Relaxed structures: I222 Ag2BaSnS4(001) on R-3c Al2O3(01-12)

1 cell of Ag2BaSnS4(001) on 2 of Al2O3(01-12), with [010] along [20-2-1]; the film is strained by +4.0% and −4.6% in the plane and +0.6% along its normal. The learned potential PET-MAD placed the film on the substrate, for up to three pairs of terminations. DFT then relaxed up to 6 Å on each side of the interface, with the rest of the substrate held and the rest of the film rigid, and the same atoms of each slab alone.

The interface (12 Ag, 40 Al, 6 Ba, 60 O, 24 S and 6 Sn atoms), relaxed in r2SCAN+rVV10:
148
Lattice="4.7491 5.1145 0 -4.7491 5.1145 0 0 0 53.76" pbc="T T F"
O -0.766 3.574 6.571
O -1.608 6.132 6.569
O 3.141 6.132 6.569
O -0.766 8.689 6.571
Al -2.239 2.68 6.978
Al -0.135 5.237 6.978
Al 4.614 5.237 6.978
Al -2.239 7.795 6.978
O 0.93 1.597 7.484
O -3.304 4.154 7.484
O 1.445 4.154 7.484
O 0.93 6.712 7.484
Al 0.019 3.032 8.26
Al -2.392 5.589 8.259
Al 2.357 5.589 8.259
Al 0.019 8.146 8.26
O -1.639 2.291 8.708
O -0.735 4.849 8.709
O 4.014 4.849 8.709
O -1.639 7.406 8.708
O 0.736 3.118 9.986
O -3.111 5.676 9.985
O 1.638 5.676 9.985
O 0.736 8.232 9.986
Al -0.001 4.905 10.372
Al -2.373 7.463 10.371
Al 2.376 7.462 10.371
Al -0.001 10.02 10.372
O -0.92 1.233 11.079
O -1.454 3.791 11.079
O 3.295 3.791 11.079
O -0.92 6.348 11.079
Al 0 2.676 11.787
Al -2.375 5.233 11.787
Al 2.375 5.233 11.787
Al 0 7.79 11.787
O 1.647 1.909 12.142
O -4.022 4.466 12.142
O 0.727 4.466 12.142
O 1.647 7.023 12.142
O -0.727 2.763 13.488
O -1.647 5.32 13.488
O 3.102 5.32 13.488
O -0.727 7.878 13.488
Al 0 4.553 13.843
Al -2.374 7.11 13.843
Al 2.374 7.11 13.843
Al 0 9.668 13.843
O 1.454 3.438 14.551
O -3.829 5.995 14.551
O 0.92 5.995 14.551
O 1.454 8.553 14.551
Al 0 2.323 15.259
Al -2.374 4.881 15.259
Al 2.374 4.881 15.259
Al 0 7.438 15.259
O -0.727 4.114 15.614
O -1.647 6.671 15.614
O 3.102 6.671 15.614
O -0.727 9.228 15.614
O 0.727 2.411 16.959
O -3.102 4.968 16.959
O 1.647 4.968 16.959
O 0.727 7.525 16.959
Al 0 4.201 17.315
Al -2.374 6.758 17.315
Al 2.374 6.758 17.315
Al 0 9.315 17.315
O -1.452 3.082 18.015
O -0.918 5.643 18.015
O 3.829 5.646 18.014
O -1.454 8.198 18.011
Al 0 1.969 18.738
Al -2.375 4.526 18.716
Al 2.371 4.525 18.71
Al -0.005 7.085 18.734
O 0.737 3.752 19.11
O -3.099 6.319 19.11
O 1.64 6.318 19.111
O 0.733 8.869 19.097
O -0.722 2.049 20.436
O -1.624 4.571 20.377
O 3.109 4.582 20.366
O -0.729 7.164 20.43
Al 0.009 3.817 20.827
Al -2.38 6.41 20.833
Al 2.359 6.429 20.82
Al 0.009 8.945 20.81
O -3.821 5.265 21.521
O 1.43 2.728 21.613
O 0.911 5.257 21.588
O 1.435 7.857 21.573
Al 2.465 4.207 22.048
Al -2.279 4.208 22.064
Al -0.073 1.597 22.253
Al -0.105 6.761 22.257
O -1.632 5.855 22.506
O 3.098 5.868 22.473
O -0.807 3.324 22.637
O -0.802 8.493 22.574
S 0.674 1.063 24.502
S 0.631 6.809 24.51
Ag 2.897 6.148 24.848
Sn 0.041 9.022 25.232
Ba -0.419 4.033 25.332
S 2.664 3.873 26.387
S -3.068 3.992 27.019
Ag -2.592 6.581 27.379
Ag 2.168 6.505 27.609
S -0.215 1.954 28.137
S -0.195 5.975 28.108
Sn -0.323 3.976 29.436
Ba -0.322 9.09 29.451
S 1.593 3.907 30.867
S -2.237 4.038 30.866
Ag -2.696 6.53 30.986
Ag 2.055 6.532 31.986
S -0.311 0.873 32.177
S -0.326 7.078 32.179
Ba -0.322 3.975 33.521
Sn -0.323 9.09 33.506
S -3.156 3.907 34.937
S 2.512 4.038 34.936
Ag 2.054 6.53 35.056
Ag -2.694 6.532 36.056
S -0.326 1.964 36.249
S -0.311 5.988 36.247
Sn -0.323 3.976 37.576
Ba -0.322 9.09 37.591
S 1.593 3.907 39.007
S -2.237 4.038 39.006
Ag -2.696 6.53 39.126
Ag 2.055 6.532 40.126
S -0.311 0.873 40.317
S -0.326 7.078 40.319
Sn -0.323 9.09 41.646
Ba -0.322 3.975 41.661
S -3.14 3.974 43.047
S 2.497 3.971 43.046
Ag 2.047 6.531 43.369
Ag -2.698 6.531 43.992
S -0.376 1.983 44.449
S -0.268 5.97 44.453
Ba -0.321 9.09 45.583
Sn -0.322 3.974 45.867
Ag -2.693 6.529 47.027
S 1.686 3.766 47.163
S -2.327 4.179 47.166

The strained slab of I222 Ag2BaSnS4(001) alone (12 Ag, 6 Ba, 24 S and 6 Sn atoms), relaxed in r2SCAN+rVV10:
48
Lattice="4.7491 5.1145 0 -4.7491 5.1145 0 0 0 38.4" pbc="T T F"
S -0.243 7 7.649
S -0.353 0.95 7.651
Ag 2.077 6.532 7.734
Sn -0.298 9.089 8.852
Ba -0.299 3.976 9.075
S -3.146 3.971 10.344
S 2.549 3.976 10.343
Ag 2.078 6.531 10.691
Ag -2.672 6.533 11.423
S -0.32 1.965 11.709
S -0.276 5.987 11.708
Sn -0.298 3.976 13.027
Ba -0.297 9.09 13.042
S 1.618 3.908 14.458
S -2.212 4.038 14.457
Ag -2.671 6.53 14.577
Ag 2.08 6.532 15.577
S -0.286 0.873 15.768
S -0.301 7.078 15.77
Ba -0.297 3.976 17.112
Sn -0.298 9.091 17.097
S -3.131 3.907 18.528
S 2.537 4.038 18.527
Ag 2.078 6.53 18.647
Ag -2.669 6.532 19.647
S -0.301 1.964 19.84
S -0.286 5.988 19.838
Sn -0.298 3.976 21.167
Ba -0.297 9.09 21.182
S 1.618 3.908 22.598
S -2.212 4.038 22.598
Ag -2.671 6.53 22.717
Ag 2.08 6.532 23.717
S -0.286 0.873 23.908
S -0.301 7.078 23.91
Sn -0.298 9.091 25.237
Ba -0.297 3.976 25.252
S -3.115 3.974 26.638
S 2.522 3.971 26.637
Ag 2.072 6.531 26.96
Ag -2.673 6.531 27.583
S -0.351 1.983 28.04
S -0.243 5.97 28.044
Ba -0.296 9.09 29.174
Sn -0.298 3.974 29.458
Ag -2.668 6.529 30.618
S 1.711 3.766 30.755
S -2.302 4.179 30.757
